Relaxed structures: Fm-3m SrF2(110) on Fm-3m PbSe(100)

5 cells of SrF2(110) on 6 of PbSe(100), with [1-11] along [01-3]; the film is strained by +1.0% and −4.8% in the plane and +1.9% along its normal. The learned potential PET-MAD placed the film on the substrate, for up to three pairs of terminations. DFT then relaxed up to 6 Å on each side of the interface, with the rest of the substrate held and the rest of the film rigid, and the same atoms of each slab alone.

The strained slab of Fm-3m SrF2(110) alone (90 F and 45 Sr atoms), relaxed in r2SCAN+rVV10:
135
Lattice="4.3452 8.6904 0 -8.6904 8.6904 0 0 0 30.24" pbc="T T F"
F 0.796 3.039 6.805
F -0.55 5.729 6.803
F -5.287 6.515 6.807
F 2.926 7.467 6.803
F -1.81 8.252 6.807
F -6.633 9.204 6.804
F 1.666 9.99 6.805
F -3.157 10.944 6.802
F 0.319 12.682 6.804
F -4.418 13.467 6.807
Sr -0.311 0.907 6.959
Sr -2.918 6.122 6.959
Sr 0.559 7.859 6.959
Sr -5.525 11.335 6.959
Sr -2.05 13.075 6.959
Sr 0.122 4.384 8.81
Sr -5.961 7.861 8.815
Sr -2.484 9.598 8.811
Sr 0.991 11.337 8.81
Sr -5.092 14.812 8.814
F -0.947 2.176 8.909
F -2.284 4.855 8.909
F 1.191 6.592 8.91
F -3.554 7.391 8.91
F -0.076 9.129 8.91
F -4.891 10.069 8.91
F -1.416 11.807 8.909
F -6.161 12.604 8.91
F -2.684 14.343 8.911
F -4.024 17.02 8.91
Sr -0.312 0.908 10.984
F 0.755 3.12 10.952
F -0.509 5.647 10.953
Sr -2.918 6.121 10.984
F -5.328 6.597 10.953
F 2.967 7.384 10.953
Sr 0.557 7.86 10.985
F -1.852 8.335 10.951
F -6.592 9.122 10.951
F 1.624 10.073 10.953
F -3.116 10.861 10.953
Sr -5.525 11.336 10.984
F 0.36 12.599 10.953
Sr -2.049 13.074 10.985
F -4.459 13.549 10.952
F -0.946 2.175 13.041
Sr 0.124 4.384 13.041
F -2.284 4.855 13.041
F 1.192 6.593 13.041
F -3.553 7.389 13.041
Sr -5.959 7.86 13.041
F -0.077 9.128 13.041
Sr -2.483 9.598 13.041
F -4.891 10.069 13.041
Sr 0.993 11.337 13.041
F -1.415 11.807 13.041
F -6.16 12.604 13.041
F -2.684 14.342 13.041
Sr -5.09 14.813 13.041
F -4.022 17.022 13.041
Sr -0.311 0.908 15.121
F 0.758 3.117 15.121
F -0.511 5.652 15.121
Sr -2.918 6.122 15.121
F -5.326 6.593 15.121
F 2.965 7.39 15.121
Sr 0.559 7.86 15.121
F -1.849 8.331 15.121
F -6.594 9.128 15.121
F 1.627 10.069 15.121
F -3.118 10.866 15.121
Sr -5.525 11.336 15.121
F 0.358 12.604 15.121
Sr -2.049 13.075 15.121
F -4.456 13.546 15.121
F -0.946 2.175 17.201
Sr 0.124 4.384 17.202
F -2.284 4.855 17.202
F 1.192 6.593 17.202
F -3.553 7.389 17.201
Sr -5.959 7.86 17.202
F -0.077 9.128 17.201
Sr -2.483 9.598 17.202
F -4.891 10.069 17.202
Sr 0.993 11.337 17.202
F -1.415 11.807 17.202
F -6.16 12.604 17.201
F -2.684 14.342 17.201
Sr -5.09 14.813 17.202
F -4.022 17.022 17.202
Sr -0.311 0.908 19.259
F 0.755 3.121 19.292
F -0.508 5.645 19.293
Sr -2.918 6.122 19.259
F -5.328 6.597 19.292
F 2.968 7.383 19.293
Sr 0.558 7.86 19.259
F -1.852 8.335 19.292
F -6.592 9.121 19.293
F 1.624 10.073 19.292
F -3.115 10.86 19.293
Sr -5.525 11.336 19.259
F 0.361 12.598 19.293
Sr -2.049 13.075 19.259
F -4.459 13.549 19.292
F -0.946 2.176 21.331
F -2.285 4.856 21.332
F 1.191 6.595 21.332
F -3.553 7.391 21.331
F -0.077 9.129 21.331
F -4.892 10.071 21.332
F -1.416 11.809 21.332
F -6.16 12.605 21.331
F -2.684 14.343 21.331
F -4.023 17.023 21.332
Sr 0.122 4.385 21.425
Sr -5.961 7.861 21.425
Sr -2.485 9.599 21.425
Sr 0.991 11.337 21.425
Sr -5.092 14.813 21.425
Sr -0.312 0.908 23.286
Sr -2.919 6.122 23.286
Sr 0.557 7.86 23.286
Sr -5.526 11.336 23.286
Sr -2.05 13.075 23.286
F 0.795 3.04 23.434
F -0.551 5.73 23.438
F -5.288 6.516 23.434
F 2.925 7.468 23.438
F -1.812 8.254 23.434
F -6.635 9.206 23.438
F 1.665 9.992 23.434
F -3.158 10.944 23.438
F 0.318 12.682 23.438
F -4.419 13.468 23.434
